Relaxed point defects in TeO2 (P212121)

Each is one defect in a periodic cell, named by the atoms that it adds and removes. Nearby atoms may have rearranged, and its site needn't be the most stable one. Unless it was free, the lattice is the bulk crystal's, which may come from another functional.

One Te vacancy (O40Te19, net moment 2 μB), relaxed in r2SCAN:
59
Lattice="0 4.8816 8.7853 8.8658 -4.8816 0 22.1646 0 0" pbc="T T T"
O 18.822 -1.885 0.226
O 5.607 -1.756 0.329
O 9.913 -1.813 0.302
O 14.432 -1.887 0.427
O 23.236 -1.778 0.476
Te 8.102 -2.154 0.808
Te 26.06 -2.382 0.946
Te 12.7 -2.429 0.976
Te 21.44 -2.395 0.976
Te 17.12 -2.325 0.958
O 27.436 -3.788 1.868
O 13.944 1.041 1.944
O 18.486 -3.733 1.959
O 1.159 0.824 2.1
O 5.062 1.089 2.053
O 8.087 -1.272 2.428
O 20.998 -1.492 2.479
O 12.464 -1.363 2.49
O 25.896 -1.407 2.509
O 17.053 -1.251 2.48
O 23.17 -0.145 2.804
Te 18.533 0.069 3.427
Te 13.808 0.003 3.466
Te 9.407 0.173 3.519
Te 4.894 0.072 3.61
O 7.648 0.707 4.048
O 12.124 0.53 4.161
O 25.303 0.492 4.206
O 16.991 0.748 4.265
O 19.826 1.497 4.268
O 14.423 1.616 4.658
O 9.917 1.722 4.717
O 5.382 1.713 4.762
O 22.832 1.443 4.947
Te 2.415 2.062 5.303
Te 11.686 2.193 5.321
Te 7.127 2.254 5.297
Te 16.034 2.275 5.356
Te 20.961 2.35 5.48
O 28.075 -1.362 6.291
O 14.657 -1.185 6.337
O 19.244 -1.211 6.317
O 14.685 3.493 6.441
O 1.28 3.587 6.476
O 7.328 1.228 6.833
O 20.852 1.147 6.893
O 24.95 1.124 6.876
O 11.794 1.177 6.863
O 16.182 1.194 6.876
Te 28.181 -0.289 7.818
Te 14.813 -0.116 7.827
Te 23.716 -0.269 7.926
Te 19.44 -0.22 7.869
Te 10.423 -0.285 8.01
O 21.041 4.118 8.445
O 7.722 4.243 8.445
O 12.245 4.037 8.494
O 3.334 4.083 8.514
O 16.602 4.126 8.522

One interstitial H atom (HO32Te16, charge +1), loosely relaxed in r2SCAN:
49
Lattice="0 -9.7633 0 0 -4.8816 8.7853 -8.8658 -4.8816 0" pbc="T T T"
O -3.178 -11.505 0.349
O -7.624 -6.632 0.316
O -3.21 -6.586 0.343
O -7.746 -11.513 0.366
Te -0.708 -7.015 0.789
Te -4.898 -12.068 0.895
Te -4.953 -7.176 0.892
Te -0.49 -2.248 0.909
O -3.668 -8.559 1.952
O -8.107 -8.521 1.99
O -3.642 -3.681 1.967
O -8.018 -13.578 2.089
H -7.33 -12.936 2.29
O -5.185 -11.034 2.417
O -0.666 -10.923 2.421
O -5.19 -6.122 2.404
O -0.811 -6.084 2.388
Te -8.356 -9.579 3.497
Te -3.909 -9.61 3.468
Te -3.915 -4.736 3.476
Te -8.341 -14.628 3.698
O -5.663 -13.922 3.981
O -5.65 -9.06 4.011
O -1.231 -4.148 4.044
O -1.196 -9.124 4.128
O -3.43 -8.017 4.716
O -7.841 -12.939 4.753
O -3.461 -12.927 4.76
O -7.857 -8.034 4.758
Te -6.095 -12.371 5.309
Te -1.732 -12.35 5.289
Te -6.099 -7.498 5.278
Te -1.708 -7.458 5.3
O -7.391 -10.978 6.347
O -3.042 -10.937 6.338
O -7.396 -15.863 6.378
O -2.948 -6.068 6.351
O -5.867 -13.45 6.805
O -1.484 -13.362 6.83
O -5.849 -8.558 6.785
O -1.536 -8.497 6.833
Te -2.857 -9.857 7.829
Te -7.148 -14.815 7.892
Te -2.724 -14.787 7.879
Te -7.152 -9.921 7.856
O -5.424 -15.379 8.444
O -5.411 -10.474 8.413
O -1.075 -10.382 8.395
O -0.98 -5.543 8.44

One interstitial H atom (HO32Te16, charge -1), loosely relaxed in r2SCAN:
49
Lattice="0 -9.7633 0 0 -4.8816 8.7853 -8.8658 -4.8816 0" pbc="T T T"
O -7.61 -11.511 0.341
O -3.228 -6.624 0.274
O -3.222 -11.514 0.361
O -7.679 -6.571 0.392
Te -4.961 -7.139 0.842
Te -4.961 -12.052 0.915
Te -0.544 -2.272 0.932
Te -0.413 -7.298 1.023
O -3.713 -8.588 1.897
O -8.099 -13.387 1.95
O -8.11 -8.534 1.977
O -3.684 -3.688 1.995
O -5.148 -6.14 2.398
O -0.697 -6.06 2.392
O -0.862 -11.091 2.51
O -5.157 -11.034 2.458
Te -8.321 -9.622 3.477
Te -3.865 -9.574 3.461
Te -3.914 -4.765 3.49
Te -8.419 -14.63 3.621
O -1.253 -8.755 3.671
O -5.619 -9.056 4.011
O -5.65 -14.018 4.084
O -1.193 -4.249 4.065
O -7.844 -8.011 4.727
O -3.439 -7.941 4.657
O -3.461 -12.981 4.775
O -7.9 -13.026 4.857
H -0.277 -10.386 5.034
Te -1.662 -7.445 5.165
Te -6.144 -12.426 5.29
Te -1.714 -12.391 5.286
Te -6.096 -7.485 5.272
O -2.967 -10.984 6.308
O -7.284 -15.888 6.402
O -7.423 -10.986 6.383
O -2.963 -6.096 6.395
O -1.442 -8.574 6.626
O -5.862 -13.394 6.845
O -1.467 -13.435 6.819
O -5.877 -8.571 6.767
Te -2.645 -9.928 7.819
Te -7.187 -14.831 7.917
Te -2.758 -14.793 7.894
Te -7.194 -9.896 7.87
O -0.94 -10.492 8.327
O -5.429 -15.301 8.512
O -5.461 -10.41 8.452
O -1.024 -5.53 8.527

One interstitial H atom (HO32Te16, atomic moments summing to 0.7 μB), loosely relaxed in r2SCAN:
49
Lattice="0 -9.7633 0 0 -4.8816 8.7853 -8.8658 -4.8816 0" pbc="T T T"
O -3.167 -11.501 0.347
O -3.214 -6.604 0.305
O -7.669 -11.472 0.388
O -7.643 -6.567 0.392
Te -4.891 -12.052 0.901
Te -4.95 -7.153 0.875
Te -0.585 -7.104 0.874
Te -0.516 -2.251 0.908
O -3.669 -8.56 1.932
O -8.206 -13.423 1.986
O -8.117 -8.517 1.99
O -3.642 -3.681 1.976
H -7.354 -13.013 2.167
O -5.143 -11.038 2.436
O -5.143 -6.123 2.406
O -0.796 -6.042 2.384
O -0.831 -11.041 2.472
Te -8.352 -9.586 3.492
Te -3.866 -9.572 3.478
Te -3.909 -4.731 3.494
Te -8.482 -14.775 3.797
O -1.291 -8.911 3.866
O -5.667 -13.95 3.997
O -5.632 -9.046 3.992
O -1.219 -4.171 4.066
O -7.84 -8.028 4.749
O -3.455 -7.957 4.707
O -3.47 -12.918 4.763
O -7.91 -13.055 4.877
Te -1.684 -7.448 5.233
Te -6.165 -12.416 5.29
Te -1.73 -12.346 5.294
Te -6.077 -7.502 5.268
O -2.999 -10.944 6.336
O -7.328 -15.903 6.424
O -7.424 -10.995 6.394
O -2.941 -6.058 6.376
O -1.485 -8.547 6.724
O -5.838 -13.434 6.814
O -1.465 -13.368 6.831
O -5.837 -8.593 6.758
Te -2.753 -9.881 7.842
Te -7.134 -14.805 7.903
Te -2.724 -14.763 7.886
Te -7.164 -9.9 7.869
O -5.426 -10.439 8.441
O -1.004 -10.422 8.389
O -5.401 -15.327 8.488
O -0.984 -5.514 8.483

One interstitial Li atom (LiO32Te16, charge +1), loosely relaxed in r2SCAN:
49
Lattice="0 -9.7633 0 0 -4.8816 8.7853 -8.8658 -4.8816 0" pbc="T T T"
O -3.224 -11.453 0.312
O -7.63 -11.446 0.344
O -7.688 -6.626 0.283
O -3.244 -6.616 0.292
Te -4.987 -11.906 0.816
Te -4.953 -7.211 0.883
Te -0.506 -7.113 0.852
Te -0.549 -2.277 0.862
Li -6.042 -4.602 1.848
O -8.116 -8.516 1.947
O -3.7 -8.519 1.936
O -3.786 -3.757 1.931
O -7.938 -13.607 1.969
O -0.799 -10.986 2.381
O -5.2 -10.92 2.375
O -5.214 -6.211 2.43
O -0.735 -6.124 2.403
Te -8.429 -14.553 3.512
Te -8.336 -9.566 3.464
Te -3.928 -9.566 3.47
Te -3.795 -4.688 3.537
O -1.276 -8.973 3.913
O -5.614 -13.973 3.957
O -5.67 -9.031 4.02
O -1.229 -4.122 3.98
O -7.889 -12.945 4.723
O -3.415 -12.871 4.713
O -7.884 -8.01 4.738
O -3.46 -7.987 4.723
Te -6.151 -12.374 5.214
Te -1.66 -12.314 5.268
Te -6.132 -7.46 5.273
Te -1.715 -7.446 5.262
O -7.33 -10.986 6.328
O -2.973 -10.964 6.336
O -2.98 -6.044 6.328
O -7.435 -15.838 6.36
O -5.886 -13.435 6.728
O -1.428 -13.391 6.762
O -5.91 -8.518 6.791
O -1.476 -8.542 6.75
Te -7.189 -14.721 7.813
Te -2.723 -14.748 7.836
Te -7.228 -9.89 7.824
Te -2.762 -9.904 7.851
O -5.438 -15.249 8.4
O -1.013 -10.452 8.42
O -1.006 -5.567 8.392
O -5.539 -10.266 8.656

One interstitial Li atom (LiO32Te16, charge -1), loosely relaxed in r2SCAN:
49
Lattice="0 -9.7633 0 0 -4.8816 8.7853 -8.8658 -4.8816 0" pbc="T T T"
O -3.249 -6.713 0.273
O -7.762 -11.545 0.407
Te -4.798 -12.406 0.547
O -7.589 -6.398 0.508
O -2.626 -10.98 0.743
Te -0.698 -7.143 0.836
Te -0.621 -2.048 0.804
Te -5.022 -7.191 0.85
O -8.143 -8.625 1.901
O -3.763 -8.571 1.886
O -3.548 -3.84 1.856
O -8.228 -13.41 2.11
O -5.107 -11.206 2.161
Li -6.638 -12.481 2.336
O -0.961 -6.113 2.349
O -5.186 -6.149 2.385
O -0.65 -11.002 2.49
Te -3.977 -9.874 3.179
Te -8.421 -9.637 3.401
Te -3.977 -4.683 3.459
Te -8.384 -14.523 3.597
O -5.697 -13.695 3.759
O -5.662 -9.28 3.889
O -1.269 -4.139 3.962
O -1.246 -9.14 4.154
O -3.445 -12.805 4.583
O -7.819 -8.168 4.704
O -7.873 -12.839 4.779
O -3.531 -8.141 4.77
Te -6.026 -7.654 5.135
Te -1.701 -12.305 5.181
Te -1.849 -7.517 5.309
Te -6.185 -12.251 5.419
O -7.342 -15.968 6.329
O -3.022 -11.005 6.279
O -7.408 -11.026 6.51
O -2.942 -6.138 6.54
O -1.44 -13.338 6.689
O -5.77 -8.649 6.675
O -5.857 -13.478 6.761
O -1.542 -8.554 6.834
Te -2.822 -9.962 7.806
Te -7.125 -14.95 7.864
Te -2.613 -14.709 7.948
Te -7.136 -9.846 7.967
O -0.721 -5.396 8.239
O -5.391 -15.55 8.32
O -1.065 -10.524 8.347
O -5.362 -10.488 8.374

One interstitial Li atom (LiO32Te16, atomic moments summing to 0.6 μB), loosely relaxed in r2SCAN:
49
Lattice="0 -9.7633 0 0 -4.8816 8.7853 -8.8658 -4.8816 0" pbc="T T T"
O -3.2 -6.681 0.294
O -7.676 -11.556 0.425
O -7.611 -6.558 0.419
Te -4.686 -12.273 0.625
O -2.99 -11.236 0.558
Te -0.629 -7.148 0.829
Te -0.537 -2.215 0.842
Te -4.944 -7.201 0.878
O -8.187 -8.58 1.917
O -3.687 -8.559 1.938
O -3.473 -3.755 1.876
O -8.181 -13.463 2.041
O -5.119 -11.118 2.229
Li -6.685 -12.388 2.382
O -0.737 -11.003 2.421
O -5.16 -6.113 2.368
O -0.868 -6.131 2.361
Te -3.987 -9.766 3.321
Te -8.425 -9.617 3.431
Te -3.931 -4.663 3.447
Te -8.394 -14.552 3.538
O -5.664 -13.687 3.741
O -5.703 -9.16 3.908
O -1.279 -4.169 3.993
O -1.242 -9.143 4.114
O -7.85 -12.846 4.676
O -3.445 -12.841 4.665
O -7.88 -8.085 4.684
O -3.517 -8.123 4.767
Te -1.7 -12.317 5.233
Te -6.108 -7.581 5.195
Te -1.812 -7.511 5.277
Te -6.165 -12.294 5.362
O -2.982 -10.987 6.312
O -7.396 -15.968 6.367
O -2.945 -6.103 6.431
O -7.45 -11.062 6.458
O -5.871 -13.526 6.708
O -1.435 -13.37 6.739
O -5.874 -8.662 6.682
O -1.523 -8.53 6.819
Te -2.763 -9.931 7.829
Te -7.087 -14.933 7.878
Te -2.667 -14.739 7.891
Te -7.146 -9.92 7.914
O -5.337 -15.53 8.275
O -5.388 -10.504 8.381
O -1.001 -10.485 8.375
O -0.871 -5.466 8.389

One interstitial Al atom (AlO32Te16, charge +3), loosely relaxed in r2SCAN:
49
Lattice="0 -9.7633 0 0 -4.8816 8.7853 -8.8658 -4.8816 0" pbc="T T T"
O -3.299 -11.544 0.208
O -7.671 -6.743 0.163
O -5.646 -5.244 0.184
O -3.246 -6.577 0.305
O -7.726 -11.361 0.396
Te -5.089 -11.826 0.759
Te -4.879 -7.384 0.841
Te -0.657 -6.949 0.809
Te -0.502 -2.317 0.862
O -3.705 -8.605 1.868
O -8.049 -8.481 1.978
Al -5.736 -4.791 2.049
O -4.001 -4.033 1.995
O -7.445 -14.01 2.104
O -0.703 -10.939 2.332
O -5.15 -10.954 2.399
O -5.291 -6.478 2.435
O -0.858 -5.99 2.38
Te -8.329 -9.555 3.466
Te -3.909 -9.607 3.469
Te -8.39 -14.706 3.609
O -1.175 -8.899 3.746
Te -3.525 -4.717 3.728
O -5.456 -14.205 3.981
O -1.222 -4.014 3.963
O -5.63 -9.117 4.092
O -3.399 -7.973 4.62
O -7.831 -13.024 4.731
O -3.357 -12.841 4.73
O -7.858 -8.085 4.802
Te -6.121 -12.41 5.242
Te -1.655 -7.477 5.18
Te -6.098 -7.527 5.335
Te -1.596 -12.25 5.357
O -2.931 -5.986 6.226
O -3.03 -10.97 6.319
O -7.431 -15.91 6.403
O -7.115 -10.995 6.357
O -5.857 -13.506 6.719
O -1.516 -8.609 6.666
O -1.393 -13.336 6.83
O -5.873 -8.547 6.891
Te -2.706 -14.809 7.817
Te -7.251 -14.692 7.775
Te -2.837 -9.829 7.772
Te -7.246 -9.905 7.877
O -1.003 -5.666 8.342
O -1.083 -10.374 8.373
O -5.506 -15.157 8.465

One interstitial Al atom (AlO32Te16, charge +1), loosely relaxed in r2SCAN:
49
Lattice="0 -9.7633 0 0 -4.8816 8.7853 -8.8658 -4.8816 0" pbc="T T T"
O -7.558 -11.184 0.22
O -3.199 -11.502 0.301
O -7.758 -6.588 0.306
O -3.318 -6.635 0.32
Te -4.96 -12.057 0.797
Te -0.695 -2.152 0.803
Te -5.088 -7.103 0.855
Al -0.092 -5.661 1.038
Te -1.141 -8.205 1.595
O -3.993 -8.627 1.815
O -3.672 -3.72 1.839
O -8.32 -9.1 1.962
O -8.168 -13.58 2.176
O -5.189 -11.052 2.355
O -0.751 -11.058 2.438
O -0.867 -6.434 2.416
O -5.195 -6.144 2.461
Te -3.897 -9.68 3.34
Te -3.88 -4.723 3.389
Te -8.165 -14.625 3.795
Te -8.274 -9.624 3.795
O -5.608 -13.877 3.934
O -5.59 -9.192 4.086
O -1.166 -4.211 4.152
O -1.017 -9.34 4.469
O -3.419 -12.809 4.592
O -3.36 -8.059 4.568
O -7.715 -7.945 4.588
O -7.718 -13.014 4.899
Te -5.946 -12.311 5.218
Te -5.913 -7.514 5.24
Te -1.737 -12.28 5.316
Te -1.686 -7.531 5.29
O -7.202 -15.778 6.176
O -3.003 -6.03 6.224
O -7.33 -10.922 6.348
O -2.964 -10.946 6.364
O -5.525 -13.319 6.711
O -1.573 -13.403 6.788
O -5.863 -8.495 6.799
O -1.685 -8.357 6.931
Te -6.966 -14.739 7.71
Te -2.873 -14.744 7.752
Te -7.245 -9.869 7.874
Te -2.879 -9.872 7.906
O -5.248 -15.359 8.238
O -1.092 -5.49 8.429
O -1.145 -10.169 8.522
O -5.529 -10.308 8.552

One interstitial Al atom (AlO32Te16, charge +2, atomic moments summing to 0.7 μB), loosely relaxed in r2SCAN:
49
Lattice="0 -9.7633 0 0 -4.8816 8.7853 -8.8658 -4.8816 0" pbc="T T T"
O -3.188 -11.537 0.244
O -7.601 -11.209 0.226
O -7.823 -6.639 0.214
O -3.314 -6.679 0.291
Te -0.808 -2.163 0.611
Te -4.946 -12.066 0.801
Te -5.044 -7.145 0.907
Al -0.13 -5.674 1.062
Te -1.005 -8.474 1.706
O -3.769 -8.624 1.9
O -3.698 -3.707 1.868
O -8.399 -9.131 2.004
O -0.962 -10.757 2.054
O -7.998 -13.602 2.253
O -5.175 -11.017 2.334
O -0.833 -6.642 2.34
O -5.184 -6.148 2.49
Te -3.924 -9.733 3.392
Te -3.913 -4.723 3.411
Te -8.295 -9.61 3.84
Te -7.954 -14.511 3.966
O -5.649 -13.867 4.001
O -5.625 -9.177 4.057
O -0.943 -9.153 4.248
O -1.199 -4.208 4.192
O -3.459 -12.808 4.607
O -3.382 -8.094 4.605
O -7.735 -7.938 4.636
O -7.659 -12.96 5.06
Te -1.774 -12.258 5.306
Te -5.906 -7.525 5.264
Te -1.75 -7.46 5.311
Te -5.863 -12.224 5.355
O -7.178 -15.707 6.197
O -3.162 -6.008 6.158
O -7.237 -10.874 6.33
O -3.015 -10.927 6.337
O -1.63 -13.341 6.806
O -5.459 -13.241 6.833
O -5.837 -8.48 6.835
O -1.675 -8.39 6.895
Te -2.914 -14.735 7.688
Te -6.984 -14.728 7.782
Te -7.227 -9.907 7.916
Te -2.894 -9.906 7.914
O -1.116 -5.68 8.045
O -5.258 -15.339 8.3
O -1.155 -10.241 8.503
O -5.526 -10.373 8.598

One interstitial P atom (O32PTe16, charge -3), loosely relaxed in r2SCAN:
49
Lattice="0 -9.7633 0 0 -4.8816 8.7853 -8.8658 -4.8816 0" pbc="T T T"
O -8.05 -11.46 0.153
O -5.942 -10.103 0.191
O -3.309 -6.532 0.244
O -2.894 -1.798 0.265
O -7.682 -6.419 0.498
Te -5.566 -13.264 0.833
Te -5.008 -7.182 0.839
Te -0.692 -2.148 0.803
Te -0.894 -7.027 0.865
P -6.168 -11.029 1.582
O -8.554 -13.353 1.869
O -8.307 -8.608 1.912
O -3.342 -8.495 1.911
O -4.764 -10.835 2.277
O -3.07 -3.726 2.281
O -0.889 -10.978 2.415
O -5.12 -6.175 2.361
O -0.869 -6.082 2.501
Te -8.351 -14.485 3.307
Te -8.333 -9.659 3.425
Te -3.699 -9.539 3.403
O -5.474 -8.849 3.716
Te -3.648 -4.71 3.682
O -5.463 -13.959 4.125
O -1.116 -9.167 4.191
O -1.097 -4.256 4.345
O -7.759 -12.945 4.541
O -7.73 -7.909 4.496
O -3.296 -7.954 4.715
O -3.324 -12.992 5.032
Te -5.998 -7.517 5.127
Te -1.561 -7.437 5.298
Te -6.123 -12.413 5.38
Te -1.58 -12.311 5.387
O -2.9 -10.818 6.295
O -2.768 -6.009 6.314
O -7.339 -15.952 6.408
O -7.492 -11.331 6.393
O -5.839 -8.847 6.398
O -5.961 -13.623 6.826
O -1.444 -8.441 6.849
O -1.355 -13.109 7.022
Te -7.48 -14.725 7.783
Te -7.234 -9.906 7.815
Te -2.948 -9.769 7.827
Te -2.751 -14.913 7.991
O -5.492 -10.811 8.082
O -0.893 -5.338 8.462
O -1.253 -10.175 8.605

One interstitial P atom (O32PTe16, charge -1), loosely relaxed in r2SCAN:
49
Lattice="0 -9.7633 0 0 -4.8816 8.7853 -8.8658 -4.8816 0" pbc="T T T"
O -7.755 -11.64 0.192
O -3.315 -11.511 0.206
O -7.821 -6.671 0.161
O -3.269 -6.734 0.179
Te -4.996 -12.096 0.838
Te -0.612 -7.235 0.823
Te -0.663 -2.344 0.847
Te -5.028 -7.179 0.918
P -7.608 -8.709 1.81
O -8.194 -13.456 1.943
O -3.795 -8.518 2.043
O -3.57 -3.528 1.968
O -4.927 -5.88 2.227
O -5.209 -10.988 2.32
O -0.841 -6.16 2.344
O -0.81 -11.036 2.389
O -6.726 -7.623 2.513
Te -8.367 -14.563 3.431
Te -3.838 -4.666 3.427
Te -3.918 -9.723 3.471
Te -8.517 -9.934 3.761
O -5.618 -13.916 3.923
O -1.333 -4.149 3.985
O -1.223 -9.165 4.062
O -5.613 -9.431 4.282
O -7.863 -13.013 4.72
O -3.46 -12.806 4.701
O -3.469 -8.145 4.761
O -7.935 -8.393 4.963
Te -6.126 -12.426 5.239
Te -6.187 -7.671 5.201
Te -1.714 -12.31 5.255
Te -1.74 -7.549 5.271
O -7.438 -15.93 6.175
O -7.409 -11.034 6.317
O -2.974 -10.909 6.282
O -2.953 -6.064 6.253
O -5.894 -13.519 6.727
O -1.546 -13.36 6.773
O -1.511 -8.514 6.833
O -5.92 -8.506 6.853
Te -7.246 -14.899 7.732
Te -2.836 -14.772 7.791
Te -7.247 -9.938 7.807
Te -2.823 -9.97 7.882
O -5.532 -15.473 8.31
O -5.531 -10.474 8.411
O -1.064 -10.467 8.429
O -1.13 -5.427 8.458

One interstitial P atom (O32PTe16, charge +1), loosely relaxed in r2SCAN:
49
Lattice="0 -9.7633 0 0 -4.8816 8.7853 -8.8658 -4.8816 0" pbc="T T T"
O -7.823 -10.985 0.147
O -7.706 -6.556 0.243
O -3.4 -6.812 0.301
O -3.206 -11.492 0.402
P -0.334 -5.395 0.498
Te -4.948 -12.049 0.854
Te -5.155 -7.2 0.934
Te -0.579 -2.127 0.913
Te -1.145 -8.188 1.755
O -0.833 -6.122 1.801
O -3.762 -3.779 1.811
O -3.94 -8.673 1.908
O -0.811 -10.481 2.166
O -7.859 -8.002 2.287
O -8.116 -13.253 2.425
O -5.241 -11.099 2.442
O -5.209 -6.177 2.497
Te -3.971 -9.741 3.422
Te -3.896 -4.774 3.371
Te -8.138 -9.272 3.599
Te -8.102 -14.513 3.871
O -1.106 -3.945 3.879
O -5.605 -13.928 3.979
O -5.659 -9.179 4.121
O -3.43 -12.853 4.509
O -0.95 -9.398 4.642
O -3.415 -8.191 4.706
O -7.63 -13.06 5.107
O -7.719 -8.064 5.056
Te -5.857 -12.29 5.233
Te -1.766 -12.322 5.261
Te -1.745 -7.619 5.405
Te -5.865 -7.489 5.371
O -7.033 -15.686 6.242
O -3.271 -11.061 6.286
O -7.147 -10.906 6.307
O -3.132 -6.142 6.285
O -1.566 -13.596 6.588
O -5.385 -13.305 6.733
O -5.672 -8.451 6.932
O -1.76 -8.494 7.026
Te -6.863 -14.509 7.673
Te -2.755 -14.822 7.767
Te -7.179 -9.876 7.845
Te -2.998 -10.096 7.861
O -1.238 -10.885 8.065
O -1.027 -5.815 8.128
O -5.316 -15.224 8.464
O -5.495 -10.38 8.579

One interstitial P atom (O32PTe16, charge +3), loosely relaxed in r2SCAN:
49
Lattice="0 -9.7633 0 0 -4.8816 8.7853 -8.8658 -4.8816 0" pbc="T T T"
O -7.682 -6.658 0.227
O -3.187 -11.432 0.313
O -3.392 -6.492 0.436
O -7.901 -11.45 0.457
Te -5.112 -7.287 0.686
Te -4.904 -11.991 0.913
Te -0.86 -6.933 0.874
Te -0.545 -2.218 0.905
O -6.89 -13.921 1.439
O -3.903 -8.443 1.932
O -3.317 -3.587 1.938
O -8.093 -8.463 1.992
O -5.688 -6.296 2.324
O -0.67 -10.925 2.443
O -1.039 -5.849 2.369
O -5.115 -11.014 2.478
P -6.452 -14.71 2.63
Te -3.969 -9.531 3.443
Te -8.386 -9.486 3.503
Te -3.286 -4.594 3.471
O -5.465 -14.025 3.619
O -1.177 -8.749 3.677
Te -8.625 -14.869 4.035
O -1.315 -3.97 4.014
O -5.708 -9.107 4.101
O -3.493 -7.876 4.62
O -3.502 -12.958 4.813
O -7.912 -8.011 4.782
O -7.867 -13.139 4.891
Te -1.754 -7.439 5.228
Te -6.114 -7.511 5.332
Te -6.281 -12.28 5.459
Te -1.864 -12.165 5.482
O -7.461 -10.948 6.3
O -2.92 -6.007 6.345
O -3.283 -11.033 6.438
O -7.378 -15.913 6.472
O -1.656 -8.731 6.58
O -5.856 -8.556 6.84
O -5.924 -13.36 6.919
O -1.493 -13.26 6.913
Te -3.006 -9.807 7.837
Te -2.752 -14.758 7.899
Te -7.25 -9.871 7.887
Te -7.269 -14.835 7.976
O -5.503 -10.535 8.314
O -1.243 -10.424 8.349
O -0.995 -5.49 8.475
O -5.53 -15.315 8.578

One interstitial P atom (O32PTe16, charge +5), loosely relaxed in r2SCAN:
49
Lattice="0 -9.7633 0 0 -4.8816 8.7853 -8.8658 -4.8816 0" pbc="T T T"
O -3.501 -11.52 0.061
O -3.379 -6.595 0.297
O -7.904 -11.284 0.382
Te -5.311 -11.827 0.684
Te -5.068 -7.334 0.705
Te -0.825 -6.854 0.888
Te -0.6 -2.157 0.891
O -3.824 -8.556 1.828
O -4.368 -4.004 1.835
O -0.454 -10.43 2.088
O -8.252 -8.289 2.091
O -6.911 -14.063 2.197
O -5.293 -10.962 2.336
O -5.378 -6.302 2.346
O -0.914 -5.944 2.514
P -5.469 -4.752 2.551
Te -4.027 -9.618 3.356
Te -8.302 -9.498 3.505
Te -8.234 -14.865 3.668
O -5.706 -9.032 4.018
O -5.293 -14.379 4.102
O -1.121 -9.424 4.263
Te -3.032 -4.866 4.252
O -1.181 -4.137 4.341
O -7.836 -13.082 4.543
O -3.352 -8.01 4.547
O -7.885 -8.017 4.801
O -3.332 -12.878 4.942
Te -6.226 -12.292 5.246
Te -1.594 -7.769 5.198
Te -6.122 -7.503 5.335
Te -1.708 -12.017 5.68
O -2.993 -5.655 6.04
O -7.431 -10.955 6.095
O -7.514 -15.828 6.342
O -3.149 -10.841 6.39
O -6.03 -13.336 6.746
O -5.952 -8.594 6.835
O -1.755 -8.475 6.9
O -1.529 -13.085 7.161
Te -7.282 -9.99 7.738
Te -7.427 -14.649 7.775
Te -2.877 -14.719 7.898
Te -3.085 -9.753 7.942
O -1.177 -5.644 8.245
O -5.68 -15.072 8.443
O -5.579 -10.553 8.358
O -1.301 -10.226 8.557
O -7.821 -11.708 8.784

One interstitial P atom (O32PTe16, charge -2, atomic moments summing to 0.7 μB), loosely relaxed in r2SCAN:
49
Lattice="0 -9.7633 0 0 -4.8816 8.7853 -8.8658 -4.8816 0" pbc="T T T"
O -7.74 -11.655 0.163
O -3.309 -11.504 0.191
O -7.821 -6.667 0.204
O -3.277 -6.734 0.181
Te -4.986 -12.076 0.836
Te -0.599 -7.26 0.779
Te -0.655 -2.382 0.883
Te -5.021 -7.185 0.959
P -7.643 -8.764 1.844
O -8.169 -13.494 1.933
O -3.759 -8.532 2.032
O -3.59 -3.532 1.953
O -5.164 -10.962 2.311
O -0.806 -6.242 2.329
O -4.871 -5.945 2.309
O -0.833 -11.017 2.381
O -6.729 -7.683 2.527
Te -8.377 -14.58 3.43
Te -3.856 -9.709 3.488
Te -3.821 -4.589 3.48
Te -8.411 -10.08 3.783
O -5.655 -13.863 3.877
O -1.464 -3.973 3.887
O -1.234 -9.137 4.023
O -5.541 -9.436 4.311
O -3.567 -12.695 4.703
O -3.446 -8.116 4.746
O -7.911 -13.068 4.773
O -7.914 -8.464 4.975
Te -6.17 -12.403 5.207
Te -1.73 -12.321 5.165
Te -6.181 -7.704 5.206
Te -1.715 -7.527 5.276
O -7.423 -15.94 6.169
O -2.958 -6.066 6.247
O -3.036 -10.846 6.296
O -7.42 -11.05 6.371
O -5.906 -13.515 6.695
O -1.594 -13.356 6.713
O -1.49 -8.505 6.831
O -5.914 -8.523 6.872
Te -7.235 -14.883 7.708
Te -2.816 -14.754 7.772
Te -7.264 -9.935 7.848
Te -2.835 -9.962 7.898
O -5.525 -15.449 8.3
O -1.065 -10.48 8.424
O -1.117 -5.425 8.421
O -5.551 -10.439 8.495

One interstitial P atom (O32PTe16, atomic moments summing to 0.6 μB), loosely relaxed in r2SCAN:
49
Lattice="0 -9.7633 0 0 -4.8816 8.7853 -8.8658 -4.8816 0" pbc="T T T"
O -7.706 -11.572 0.25
O -3.283 -11.478 0.229
O -3.24 -6.769 0.166
O -7.849 -6.621 0.189
Te -0.776 -2.135 0.71
Te -4.983 -12.105 0.837
Te -0.567 -7.214 0.841
Te -4.98 -7.183 0.886
P -7.66 -8.735 1.899
O -3.584 -3.551 1.933
O -8.158 -13.435 1.965
O -3.808 -8.547 2.022
O -5.227 -11.007 2.32
O -0.861 -10.96 2.321
O -4.939 -5.943 2.251
O -0.836 -6.184 2.378
O -6.822 -7.669 2.581
Te -3.835 -4.683 3.403
Te -8.359 -14.532 3.451
Te -3.924 -9.74 3.459
O -5.613 -13.941 3.911
Te -8.541 -10.001 3.875
O -1.317 -4.139 3.964
O -1.222 -9.145 4.081
O -5.622 -9.445 4.27
O -7.843 -13.028 4.742
O -3.457 -12.805 4.664
O -3.49 -8.159 4.749
O -7.93 -8.447 5.043
Te -6.084 -12.444 5.224
Te -1.72 -12.317 5.245
Te -6.175 -7.698 5.203
Te -1.771 -7.553 5.257
O -7.429 -15.941 6.203
O -3.057 -6.061 6.236
O -7.339 -11.055 6.339
O -2.956 -10.91 6.273
O -5.839 -13.545 6.707
O -1.6 -13.399 6.751
O -5.856 -8.514 6.859
O -1.541 -8.471 6.854
Te -7.209 -14.885 7.721
Te -2.938 -14.74 7.731
Te -7.179 -9.919 7.794
Te -2.797 -9.972 7.874
O -5.492 -15.446 8.328
O -5.484 -10.477 8.423
O -1.042 -10.465 8.427
O -1.172 -5.441 8.364
